Relaxed structures: P-6m2 WC(10-10) on Pnnm PtO2(110)

5 cells of WC(10-10) on 2 of PtO2(110), with [1-21-6] along [001]; the film is strained by −0.1% and −2.1% in the plane and +0.7% along its normal. The learned potential PET-MAD placed the film on the substrate, for up to three pairs of terminations. DFT then relaxed up to 6 Å on each side of the interface, with the rest of the substrate held and the rest of the film rigid, and the same atoms of each slab alone.

The interface (25 C, 56 O, 28 Pt and 25 W atoms), relaxed in r2SCAN+rVV10:
134
Lattice="6.3087 0 0 0 6.3826 0 0 0 48" pbc="T T F"
O 3.151 3.169 7.206
O 6.306 3.169 7.206
O 1.576 5.237 8.127
O 4.73 5.237 8.127
Pt 3.151 0.066 8.402
Pt 6.306 0.066 8.402
O 1.574 1.287 8.411
O 4.728 1.287 8.411
Pt 1.574 3.268 8.404
Pt 4.728 3.268 8.404
O 3.152 3.429 9.659
O 6.306 3.429 9.659
O 0 6.037 10.398
O 3.154 6.037 10.398
O 1.577 1.908 11.293
O 4.731 1.908 11.293
Pt 3.154 3.126 11.613
Pt 6.308 3.126 11.613
Pt 1.577 6.321 11.615
Pt 4.731 6.321 11.615
O 1.576 4.341 11.922
O 4.73 4.341 11.922
O 0 0.242 12.826
O 3.154 0.242 12.826
O 0 2.8 13.595
O 3.154 2.8 13.595
O 1.577 5.104 14.488
O 4.731 5.104 14.488
Pt 1.577 3.125 14.806
Pt 4.731 3.125 14.806
Pt 0 6.316 14.806
Pt 3.154 6.316 14.806
O 1.577 1.146 15.125
O 4.731 1.146 15.125
O 0 3.45 16.017
O 3.154 3.45 16.017
O 0 6.008 16.787
O 3.154 6.008 16.787
O 1.577 1.929 17.679
O 4.731 1.929 17.679
Pt 0 3.142 17.998
Pt 3.154 3.142 17.998
Pt 1.577 6.333 17.998
Pt 4.731 6.333 17.998
O 1.577 4.354 18.317
O 4.731 4.354 18.317
O 0 0.276 19.209
O 3.154 0.276 19.209
O 0 2.833 19.978
O 3.154 2.833 19.978
O 1.577 5.137 20.87
O 4.731 5.137 20.87
Pt 1.577 3.158 21.189
Pt 4.731 3.158 21.189
Pt 0 6.349 21.189
Pt 3.154 6.349 21.189
O 1.577 1.179 21.508
O 4.731 1.179 21.508
O 0 3.483 22.4
O 3.154 3.483 22.4
O 0 6.041 23.169
O 3.154 6.041 23.169
O 1.572 1.921 24.055
O 4.745 1.923 24.062
Pt 3.157 3.13 24.324
Pt 0.01 3.135 24.393
Pt 1.575 6.338 24.396
Pt 4.735 6.339 24.401
O 1.591 4.346 24.674
O 4.729 4.348 24.685
O 0.006 0.19 25.643
O 3.142 0.236 25.618
O 3.144 2.747 26.194
O 6.28 2.8 26.421
O 1.577 5.068 27.18
O 4.705 5.317 27.175
Pt 4.609 3.343 27.379
Pt 1.605 3.175 27.642
Pt 3.05 6.276 27.732
Pt 6.27 0.063 27.809
O 1.608 1.198 28.189
O 4.215 1.505 28.424
O 3.179 3.751 28.565
O 5.701 3.781 28.884
C 0.057 0.5 29.844
C 3.981 1.783 29.805
C 2.691 5.745 29.811
C 1.347 3.137 29.882
C 5.203 4.354 30.024
W 1.993 1.217 30.537
W 3.261 3.743 30.599
W 0.781 5.061 30.623
W 4.542 6.291 30.639
W 5.812 2.477 30.655
C 3.27 0.561 32.27
C 0.759 1.814 32.273
C 4.525 3.098 32.295
C 2.018 4.388 32.278
C 5.801 5.656 32.295
W 5.166 1.186 33.142
W 2.64 2.466 33.125
W 0.119 3.739 33.138
W 3.902 5.022 33.135
W 1.385 6.299 33.128
C 0.121 0.552 34.809
C 3.906 1.829 34.809
C 1.382 3.106 34.809
C 5.168 4.382 34.809
C 2.644 5.659 34.809
W 2.011 1.19 35.66
W 5.797 2.467 35.66
W 3.273 3.744 35.66
W 0.75 5.02 35.66
W 4.535 6.296 35.66
C 3.271 0.552 37.34
C 0.748 1.829 37.34
C 4.533 3.106 37.34
C 2.01 4.382 37.34
C 5.795 5.659 37.34
W 5.165 1.191 38.204
W 2.642 2.467 38.204
W 0.118 3.744 38.204
W 3.904 5.02 38.204
W 1.38 6.297 38.204
C 0.118 0.552 39.907
C 3.903 1.829 39.907
C 1.379 3.105 39.907
C 5.165 4.382 39.907
C 2.641 5.658 39.907
W 2.011 1.19 40.658
W 5.797 2.467 40.658
W 3.273 3.743 40.658
W 0.75 5.02 40.658
W 4.535 6.296 40.658

The strained slab of P-6m2 WC(10-10) alone (25 C and 25 W atoms), relaxed in r2SCAN+rVV10:
50
Lattice="6.3087 0 0 0 6.3826 0 0 0 24" pbc="T T F"
C 0.549 0.136 6.647
C 4.334 1.413 6.647
C 1.811 2.689 6.647
C 5.596 3.966 6.647
C 3.072 5.242 6.647
W 2.442 0.775 7.268
W 6.227 2.051 7.268
W 3.703 3.328 7.268
W 1.18 4.604 7.268
W 4.965 5.881 7.268
C 3.703 0.136 8.985
C 1.18 1.412 8.985
C 4.965 2.689 8.985
C 2.441 3.965 8.985
C 6.227 5.242 8.985
W 5.596 0.774 9.821
W 3.072 2.051 9.821
W 0.549 3.327 9.821
W 4.334 4.604 9.821
W 1.81 5.88 9.821
C 0.549 0.136 11.504
C 4.335 1.413 11.504
C 1.811 2.689 11.504
C 5.596 3.966 11.504
C 3.073 5.242 11.504
W 2.44 0.774 12.355
W 6.226 2.051 12.355
W 3.702 3.327 12.355
W 1.179 4.604 12.355
W 4.964 5.88 12.355
C 3.7 0.136 14.035
C 1.177 1.413 14.035
C 4.962 2.689 14.035
C 2.438 3.966 14.035
C 6.224 5.242 14.035
W 5.594 0.775 14.899
W 3.071 2.051 14.899
W 0.547 3.328 14.899
W 4.332 4.604 14.899
W 1.809 5.881 14.899
C 0.547 0.136 16.602
C 4.332 1.413 16.602
C 1.808 2.689 16.602
C 5.594 3.966 16.602
C 3.07 5.242 16.602
W 2.44 0.774 17.353
W 6.226 2.051 17.353
W 3.702 3.327 17.353
W 1.179 4.604 17.353
W 4.964 5.88 17.353
